Relaxed structures: FeSi

Films of FeSi with (110) faces were cut to different thicknesses. Each has the bulk's composition, and bare surfaces. The in-plane lattice was held at the bulk's, and all atoms relaxed.

The (110) surface of FeSi (Pm-3m), 5.8 Å film, relaxed in r2SCAN (our DFT code):
6
Lattice="2.7269 0 0 0 3.8564 0 0 0 16.8618" pbc="T T F"
Si 1.363 0 6.463
Fe 0 1.928 6.545
Fe 0 0 8.431
Si 1.363 1.928 8.431
Fe 0 1.928 10.317
Si 1.363 0 10.399

The (110) surface of FeSi (Pm-3m), 5.8 Å film, relaxed in PBEsol (VASP):
6
Lattice="2.7327 0 0 0 3.8646 0 0 0 16.8618" pbc="T T F"
Si 1.366 0 6.441
Fe 0 1.932 6.548
Fe 0 0 8.431
Si 1.366 1.932 8.431
Fe 0 1.932 10.314
Si 1.366 0 10.421

The (110) surface of FeSi (Pm-3m), 5.8 Å film, relaxed in LDA (our DFT code):
6
Lattice="2.7083 0 0 0 3.8302 0 0 0 16.8618" pbc="T T F"
Si 1.354 0 6.454
Fe 0 1.915 6.571
Fe 0 0 8.431
Si 1.354 1.915 8.431
Fe 0 1.915 10.291
Si 1.354 0 10.408

The (110) surface of FeSi (Pm-3m), 9.7 Å film, relaxed in r2SCAN (our DFT code):
10
Lattice="2.7269 0 0 0 3.8564 0 0 0 20.7237" pbc="T T F"
Si 1.363 0 6.449
Fe 0 1.928 6.559
Si 1.363 1.928 8.417
Fe 0 0 8.47
Si 1.363 0 10.362
Fe 0 1.928 10.362
Fe 0 0 12.254
Si 1.363 1.928 12.307
Fe 0 1.928 14.164
Si 1.363 0 14.275

The (110) surface of FeSi (Pm-3m), 9.7 Å film, relaxed in PBEsol (VASP):
10
Lattice="2.7327 0 0 0 3.8646 0 0 0 20.7237" pbc="T T F"
Si 1.366 0 6.428
Fe 0 1.932 6.555
Si 1.366 1.932 8.416
Fe 0 0 8.468
Si 1.366 0 10.362
Fe 0 1.932 10.362
Fe 0 0 12.255
Si 1.366 1.932 12.308
Fe 0 1.932 14.168
Si 1.366 0 14.296

The (110) surface of FeSi (Pm-3m), 9.7 Å film, relaxed in LDA (our DFT code):
10
Lattice="2.7083 0 0 0 3.8302 0 0 0 20.7237" pbc="T T F"
Si 1.354 0 6.457
Fe 0 1.915 6.594
Si 1.354 1.915 8.433
Fe 0 0 8.487
Si 1.354 0 10.362
Fe 0 1.915 10.362
Fe 0 0 12.237
Si 1.354 1.915 12.291
Fe 0 1.915 14.129
Si 1.354 0 14.266

The (110) surface of FeSi (Pm-3m), 13.5 Å film, relaxed in r2SCAN (our DFT code):
14
Lattice="2.7269 0 0 0 3.8564 0 0 0 24.5855" pbc="T T F"
Si 1.363 0 6.448
Fe 0 1.928 6.572
Si 1.363 1.928 8.419
Fe 0 0 8.487
Si 1.363 0 10.363
Fe 0 1.928 10.385
Fe 0 0 12.293
Si 1.363 1.928 12.293
Si 1.363 0 14.222
Fe 0 1.928 14.2
Fe 0 0 16.099
Si 1.363 1.928 16.166
Fe 0 1.928 18.013
Si 1.363 0 18.138

The (110) surface of FeSi (Pm-3m), 13.5 Å film, relaxed in PBEsol (VASP):
14
Lattice="2.7327 0 0 0 3.8646 0 0 0 24.5855" pbc="T T F"
Si 1.366 0 6.422
Fe 0 1.932 6.563
Si 1.366 1.932 8.414
Fe 0 0 8.481
Si 1.366 0 10.359
Fe 0 1.932 10.383
Fe 0 0 12.293
Si 1.366 1.932 12.293
Si 1.366 0 14.227
Fe 0 1.932 14.202
Fe 0 0 16.105
Si 1.366 1.932 16.172
Fe 0 1.932 18.023
Si 1.366 0 18.164

The (110) surface of FeSi (Pm-3m), 13.5 Å film, relaxed in LDA (our DFT code):
14
Lattice="2.7083 0 0 0 3.8302 0 0 0 24.5855" pbc="T T F"
Si 1.354 0 6.468
Fe 0 1.915 6.62
Si 1.354 1.915 8.448
Fe 0 0 8.517
Si 1.354 0 10.375
Fe 0 1.915 10.402
Fe 0 0 12.293
Si 1.354 1.915 12.293
Si 1.354 0 14.21
Fe 0 1.915 14.184
Fe 0 0 16.068
Si 1.354 1.915 16.138
Fe 0 1.915 17.966
Si 1.354 0 18.118

The (110) surface of FeSi (Pm-3m), 17.4 Å film, relaxed in r2SCAN (our DFT code):
18
Lattice="2.7269 0 0 0 3.8564 0 0 0 28.4474" pbc="T T F"
Si 1.363 0 6.448
Fe 0 1.928 6.583
Si 1.363 1.928 8.424
Fe 0 0 8.5
Si 1.363 0 10.367
Fe 0 1.928 10.404
Fe 0 0 12.315
Si 1.363 1.928 12.296
Si 1.363 0 14.224
Fe 0 1.928 14.224
Fe 0 0 16.133
Si 1.363 1.928 16.151
Fe 0 1.928 18.044
Si 1.363 0 18.08
Fe 0 0 19.948
Si 1.363 1.928 20.024
Fe 0 1.928 21.864
Si 1.363 0 21.999

The (110) surface of FeSi (Pm-3m), 17.4 Å film, relaxed in PBEsol (VASP):
18
Lattice="2.7327 0 0 0 3.8646 0 0 0 28.4474" pbc="T T F"
Si 1.366 0 6.414
Fe 0 1.932 6.562
Si 1.366 1.932 8.409
Fe 0 0 8.481
Si 1.366 0 10.355
Fe 0 1.932 10.39
Fe 0 0 12.307
Si 1.366 1.932 12.29
Si 1.366 0 14.224
Fe 0 1.932 14.224
Fe 0 0 16.14
Si 1.366 1.932 16.158
Si 1.366 0 18.092
Fe 0 1.932 18.057
Fe 0 0 19.966
Si 1.366 1.932 20.039
Fe 0 1.932 21.885
Si 1.366 0 22.033

The (110) surface of FeSi (Pm-3m), 17.4 Å film, relaxed in LDA (our DFT code):
18
Lattice="2.7083 0 0 0 3.8302 0 0 0 28.4474" pbc="T T F"
Si 1.354 0 6.478
Fe 0 1.915 6.637
Fe 0 0 8.537
Si 1.354 1.915 8.461
Si 1.354 0 10.389
Fe 0 1.915 10.428
Fe 0 0 12.327
Si 1.354 1.915 12.308
Si 1.354 0 14.224
Fe 0 1.915 14.224
Fe 0 0 16.12
Si 1.354 1.915 16.14
Fe 0 1.915 18.019
Si 1.354 0 18.058
Fe 0 0 19.911
Si 1.354 1.915 19.986
Fe 0 1.915 21.81
Si 1.354 0 21.969
